Relaxed surfaces of Fe7Co (Im-3m)

Miller indices refer to the conventional cell with roughly a = 5.7 Å. A slab's termination, or an adsorbate's site, needn't be the most stable one. Unless it was free, the lattice is the bulk crystal's, which may come from another functional.

A (100) slab (3 Co and 21 Fe atoms, net moment 65.8 μB), relaxed in r2SCAN with the first 12 atoms held:
24
Lattice="5.6938 0 0 0 5.6938 0 0 0 21.2572" pbc="T T F"
Fe 0 0 5.813
Fe 2.847 0 5.806
Fe 0 2.847 5.806
Co 2.847 2.847 5.921
Fe 1.424 1.424 7.204
Fe 4.27 1.424 7.204
Fe 1.424 4.27 7.204
Fe 4.27 4.27 7.204
Co 0 0 8.667
Fe 2.847 0 8.667
Fe 0 2.847 8.667
Fe 2.847 2.847 8.667
Fe 1.416 1.416 10.09
Fe 4.278 1.416 10.09
Fe 1.416 4.278 10.09
Fe 4.278 4.278 10.09
Co 2.847 2.847 11.549
Fe 0 0 11.582
Fe 2.847 0 11.552
Fe 0 2.847 11.552
Fe 1.446 1.446 12.911
Fe 4.248 1.446 12.911
Fe 1.446 4.248 12.911
Fe 4.248 4.248 12.911

A (100) slab (3 Co and 21 Fe atoms, net moment 65.8 μB), relaxed in r2SCAN with the first 12 atoms held:
24
Lattice="5.6938 0 0 0 5.6938 0 0 0 21.2572" pbc="T T F"
Fe 1.443 1.443 5.845
Fe 4.25 1.443 5.845
Fe 1.443 4.25 5.845
Fe 4.25 4.25 5.845
Fe 0 0 7.18
Fe 2.847 0 7.204
Fe 0 2.847 7.204
Co 2.847 2.847 7.199
Fe 1.423 1.423 8.667
Fe 4.27 1.423 8.667
Fe 1.423 4.27 8.667
Fe 4.27 4.27 8.667
Co 0 0 10.083
Fe 2.847 0 10.107
Fe 0 2.847 10.107
Fe 2.847 2.847 10.06
Fe 1.425 1.425 11.551
Fe 4.269 1.425 11.551
Fe 1.425 4.269 11.551
Fe 4.269 4.269 11.551
Co 2.847 2.847 12.832
Fe 0 0 12.942
Fe 2.847 0 12.947
Fe 0 2.847 12.947

A (100) slab with H added as an adsorbate (6 Co, 42 Fe and 1 H atoms, net moment 131.3 μB), relaxed in r2SCAN with the first 24 atoms held:
49
Lattice="5.6938 5.6938 0 -5.6938 5.6938 0 0 0 21.2572" pbc="T T F"
Fe -1.443 1.443 5.845
Fe 1.443 1.443 5.845
Fe -4.25 4.25 5.845
Fe -1.443 4.25 5.845
Fe 1.443 4.25 5.845
Fe 4.25 4.25 5.845
Fe -1.443 7.137 5.845
Fe 1.443 7.137 5.845
Fe 0 0 7.18
Co -2.847 2.847 7.199
Fe 0 2.847 7.204
Co 2.847 2.847 7.199
Fe -2.847 5.694 7.204
Fe 0 5.694 7.18
Fe 2.847 5.694 7.204
Fe 0 8.541 7.204
Fe -1.423 1.423 8.667
Fe 1.423 1.423 8.667
Fe -4.27 4.27 8.667
Fe -1.423 4.27 8.667
Fe 1.423 4.27 8.667
Fe 4.27 4.27 8.667
Fe -1.423 7.117 8.667
Fe 1.423 7.117 8.667
Fe 0 2.857 10.103
Fe 2.857 2.867 10.081
Co -5.669 5.694 10.074
Fe -2.849 5.694 10.102
Co -0.01 5.694 10.085
Fe 2.841 5.694 10.098
Fe 0 8.53 10.103
Fe 2.857 8.521 10.081
Fe 1.426 1.448 11.534
Fe 1.41 4.284 11.547
Fe 4.307 4.313 11.528
Fe 1.41 7.103 11.547
Fe 4.307 7.074 11.528
Fe 1.426 9.939 11.534
Fe -1.451 4.274 11.557
Fe -1.451 7.114 11.557
Fe -0.046 2.837 12.943
Co 2.961 3.031 12.857
Fe -0.077 5.694 12.944
Co 2.961 8.357 12.857
Fe -0.046 8.551 12.943
Fe -5.605 5.694 13.03
Fe -2.99 5.694 12.997
Fe 2.852 5.694 12.987
H -4.306 5.694 14.141

A (100) slab with H added as an adsorbate (6 Co, 42 Fe and 1 H atoms, net moment 131.3 μB), relaxed in r2SCAN with the first 24 atoms held:
49
Lattice="5.6938 5.6938 0 -5.6938 5.6938 0 0 0 21.2572" pbc="T T F"
Fe 0 0 5.813
Fe 0 2.847 5.806
Fe -2.847 5.694 5.806
Fe 0 5.694 5.813
Fe 2.847 5.694 5.806
Fe 0 8.541 5.806
Co -2.847 2.847 5.921
Co 2.847 2.847 5.921
Fe -1.424 1.424 7.204
Fe 1.424 1.424 7.204
Fe -4.27 4.27 7.204
Fe -1.424 4.27 7.204
Fe 1.424 4.27 7.204
Fe 4.27 4.27 7.204
Fe -1.424 7.117 7.204
Fe 1.424 7.117 7.204
Co 0 0 8.667
Fe -2.847 2.847 8.667
Fe 0 2.847 8.667
Fe 2.847 2.847 8.667
Fe -2.847 5.694 8.667
Co 0 5.694 8.667
Fe 2.847 5.694 8.667
Fe 0 8.541 8.667
Fe -4.276 4.28 10.091
Fe -1.418 4.28 10.091
Fe 1.417 4.278 10.086
Fe 4.277 4.278 10.086
Fe -4.276 7.107 10.091
Fe -1.418 7.107 10.091
Fe 1.417 7.109 10.086
Fe 4.277 7.109 10.086
Co 2.847 2.856 11.543
Co 2.847 8.532 11.543
Fe 0 2.847 11.553
Fe -2.847 5.694 11.584
Fe 0.014 5.694 11.578
Fe 2.847 5.694 11.555
Fe 5.679 5.694 11.578
Fe 0 8.541 11.553
Fe 1.426 1.458 12.908
Fe -1.426 4.236 12.908
Fe 1.452 4.245 12.919
Fe 4.242 4.245 12.919
Fe 1.452 7.142 12.919
Fe 4.242 7.142 12.919
Fe -1.426 7.152 12.908
Fe 1.426 9.93 12.908
H -2.847 5.694 13.346

A (100) slab with H added as an adsorbate (6 Co, 42 Fe and 1 H atoms, net moment 131.2 μB), relaxed in r2SCAN with the first 24 atoms held:
49
Lattice="5.6938 5.6938 0 -5.6938 5.6938 0 0 0 21.2572" pbc="T T F"
Fe 0 0 5.813
Fe 0 2.847 5.806
Fe -2.847 5.694 5.806
Fe 0 5.694 5.813
Fe 2.847 5.694 5.806
Fe 0 8.541 5.806
Co -2.847 2.847 5.921
Co 2.847 2.847 5.921
Fe -1.424 1.424 7.204
Fe 1.424 1.424 7.204
Fe -4.27 4.27 7.204
Fe -1.424 4.27 7.204
Fe 1.424 4.27 7.204
Fe 4.27 4.27 7.204
Fe -1.424 7.117 7.204
Fe 1.424 7.117 7.204
Co 0 0 8.667
Fe -2.847 2.847 8.667
Fe 0 2.847 8.667
Fe 2.847 2.847 8.667
Fe -2.847 5.694 8.667
Co 0 5.694 8.667
Fe 2.847 5.694 8.667
Fe 0 8.541 8.667
Fe -1.414 1.415 10.092
Fe 1.416 1.416 10.09
Fe -1.411 4.273 10.092
Fe 1.413 4.285 10.088
Fe 4.281 4.285 10.088
Fe -1.416 7.11 10.09
Fe 1.414 7.109 10.092
Fe 1.411 9.966 10.092
Co 2.847 2.859 11.514
Fe -2.847 5.69 11.531
Fe 0.02 2.837 11.555
Fe -5.68 5.703 11.586
Fe -0.014 5.703 11.586
Fe 2.847 5.696 11.55
Fe -0.02 8.531 11.555
Co 2.847 8.533 11.555
Fe -1.404 1.442 12.905
Fe -1.424 4.239 12.894
Fe 1.444 4.242 12.903
Fe 1.404 7.136 12.905
Fe -1.444 9.936 12.903
Fe 1.424 9.932 12.894
Fe -4.141 7.154 12.983
Fe -1.552 7.154 12.983
H -2.848 7.132 14.143

A (100) slab (6 Co and 42 Fe atoms, net moment 131.5 μB), relaxed in r2SCAN with the first 24 atoms held:
48
Lattice="5.6938 5.6938 0 -5.6938 5.6938 0 0 0 21.2572" pbc="T T F"
Fe -1.443 1.443 5.845
Fe 1.443 1.443 5.845
Fe -4.25 4.25 5.845
Fe -1.443 4.25 5.845
Fe 1.443 4.25 5.845
Fe 4.25 4.25 5.845
Fe -1.443 7.137 5.845
Fe 1.443 7.137 5.845
Fe 0 0 7.18
Co -2.847 2.847 7.199
Fe 0 2.847 7.204
Co 2.847 2.847 7.199
Fe -2.847 5.694 7.204
Fe 0 5.694 7.18
Fe 2.847 5.694 7.204
Fe 0 8.541 7.204
Fe -1.423 1.423 8.667
Fe 1.423 1.423 8.667
Fe -4.27 4.27 8.667
Fe -1.423 4.27 8.667
Fe 1.423 4.27 8.667
Fe 4.27 4.27 8.667
Fe -1.423 7.117 8.667
Fe 1.423 7.117 8.667
Fe 0.005 2.851 10.101
Fe 2.853 2.859 10.081
Co -5.67 5.694 10.069
Fe -2.851 5.694 10.108
Co -0.011 5.694 10.082
Fe 2.84 5.694 10.093
Fe 0.005 8.537 10.101
Fe 2.853 8.529 10.081
Fe 1.413 4.279 11.542
Fe 4.297 4.305 11.52
Fe 1.413 7.109 11.542
Fe 4.297 7.083 11.52
Fe 1.422 1.434 11.56
Fe -1.435 4.264 11.555
Fe -1.435 7.124 11.555
Fe 1.422 9.954 11.56
Co 2.949 3.039 12.869
Fe -2.907 5.694 12.943
Fe -0.042 5.694 12.941
Co 2.949 8.348 12.869
Fe -0.029 2.836 12.952
Fe 2.831 5.694 12.991
Fe 5.678 5.694 12.968
Fe -0.029 8.551 12.952

A (100) slab with N added as an adsorbate (6 Co, 42 Fe and 1 N atoms, net moment 131.1 μB), relaxed in r2SCAN with the first 24 atoms held:
49
Lattice="5.6938 5.6938 0 -5.6938 5.6938 0 0 0 21.2572" pbc="T T F"
Fe 0 0 5.813
Fe 0 2.847 5.806
Fe -2.847 5.694 5.806
Fe 0 5.694 5.813
Fe 2.847 5.694 5.806
Fe 0 8.541 5.806
Co -2.847 2.847 5.921
Co 2.847 2.847 5.921
Fe -1.424 1.424 7.204
Fe 1.424 1.424 7.204
Fe -4.27 4.27 7.204
Fe -1.424 4.27 7.204
Fe 1.424 4.27 7.204
Fe 4.27 4.27 7.204
Fe -1.424 7.117 7.204
Fe 1.424 7.117 7.204
Co 0 0 8.667
Fe -2.847 2.847 8.667
Fe 0 2.847 8.667
Fe 2.847 2.847 8.667
Fe -2.847 5.694 8.667
Co 0 5.694 8.667
Fe 2.847 5.694 8.667
Fe 0 8.541 8.667
Fe -1.407 1.407 10.089
Fe 1.411 1.411 10.104
Fe -4.286 4.286 10.089
Fe -1.407 4.287 10.089
Fe 1.411 4.283 10.104
Fe 4.282 4.282 10.104
Fe -1.411 7.105 10.104
Fe 1.407 7.101 10.089
Co -2.846 2.846 11.418
Fe -0.016 2.847 11.562
Co 2.847 2.847 11.566
Fe -5.693 5.693 11.613
Fe -2.847 5.677 11.563
Fe 0 5.694 11.613
Fe 2.847 5.71 11.562
Fe 0.017 8.54 11.563
Fe 1.428 1.428 12.911
Fe 1.428 4.266 12.911
Fe 4.265 4.266 12.911
Fe -1.428 7.122 12.912
Fe -1.493 1.493 12.981
Fe -4.199 4.199 12.982
Fe -1.494 4.199 12.982
Fe 1.495 7.187 12.982
N -2.846 2.846 13.467

A (100) slab with N added as an adsorbate (6 Co, 42 Fe and 1 N atoms, net moment 130.9 μB), relaxed in r2SCAN with the first 24 atoms held:
49
Lattice="5.6938 5.6938 0 -5.6938 5.6938 0 0 0 21.2572" pbc="T T F"
Fe 0 0 5.813
Fe 0 2.847 5.806
Fe -2.847 5.694 5.806
Fe 0 5.694 5.813
Fe 2.847 5.694 5.806
Fe 0 8.541 5.806
Co -2.847 2.847 5.921
Co 2.847 2.847 5.921
Fe -1.424 1.424 7.204
Fe 1.424 1.424 7.204
Fe -4.27 4.27 7.204
Fe -1.424 4.27 7.204
Fe 1.424 4.27 7.204
Fe 4.27 4.27 7.204
Fe -1.424 7.117 7.204
Fe 1.424 7.117 7.204
Co 0 0 8.667
Fe -2.847 2.847 8.667
Fe 0 2.847 8.667
Fe 2.847 2.847 8.667
Fe -2.847 5.694 8.667
Co 0 5.694 8.667
Fe 2.847 5.694 8.667
Fe 0 8.541 8.667
Fe -4.271 4.278 10.105
Fe -1.429 4.291 10.086
Fe 1.429 4.291 10.086
Fe 4.271 4.278 10.105
Fe -4.265 7.097 10.086
Fe -1.423 7.109 10.105
Fe 1.423 7.109 10.105
Fe 4.265 7.097 10.086
Fe 0 2.847 11.419
Fe 0 0.004 11.592
Co -2.83 2.847 11.556
Co 2.83 2.847 11.556
Fe -2.847 5.694 11.583
Fe 0 5.69 11.592
Fe 2.847 5.694 11.583
Fe 0 8.541 11.566
Fe -4.218 4.264 12.914
Fe 4.218 4.264 12.914
Fe -1.476 7.123 12.914
Fe 1.476 7.123 12.914
Fe -1.364 1.5 12.981
Fe 1.364 1.5 12.981
Fe -1.364 4.194 12.981
Fe 1.364 4.194 12.981
N 0 2.847 13.466

A (100) slab (6 Co and 42 Fe atoms, net moment 131.4 μB), relaxed in r2SCAN with the first 24 atoms held:
48
Lattice="5.6938 5.6938 0 -5.6938 5.6938 0 0 0 21.2572" pbc="T T F"
Fe 0 0 5.813
Fe 0 2.847 5.806
Fe -2.847 5.694 5.806
Fe 0 5.694 5.813
Fe 2.847 5.694 5.806
Fe 0 8.541 5.806
Co -2.847 2.847 5.921
Co 2.847 2.847 5.921
Fe -1.424 1.424 7.204
Fe 1.424 1.424 7.204
Fe -4.27 4.27 7.204
Fe -1.424 4.27 7.204
Fe 1.424 4.27 7.204
Fe 4.27 4.27 7.204
Fe -1.424 7.117 7.204
Fe 1.424 7.117 7.204
Co 0 0 8.667
Fe -2.847 2.847 8.667
Fe 0 2.847 8.667
Fe 2.847 2.847 8.667
Fe -2.847 5.694 8.667
Co 0 5.694 8.667
Fe 2.847 5.694 8.667
Fe 0 8.541 8.667
Fe -1.415 1.414 10.089
Fe 1.415 1.414 10.089
Fe -4.278 4.278 10.088
Fe -1.415 4.28 10.089
Fe 1.415 4.28 10.089
Fe 4.278 4.278 10.088
Fe -1.416 7.11 10.088
Fe 1.416 7.11 10.088
Co -2.846 2.847 11.547
Co 2.846 2.847 11.547
Fe 0 0 11.583
Fe 0 2.847 11.551
Fe -2.847 5.694 11.552
Fe 0 5.694 11.583
Fe 2.847 5.694 11.552
Fe 0 8.541 11.555
Fe -1.446 1.445 12.913
Fe 1.446 1.445 12.913
Fe -4.243 4.244 12.91
Fe -1.446 4.249 12.913
Fe 1.446 4.249 12.913
Fe 4.243 4.244 12.91
Fe -1.451 7.144 12.91
Fe 1.451 7.144 12.91
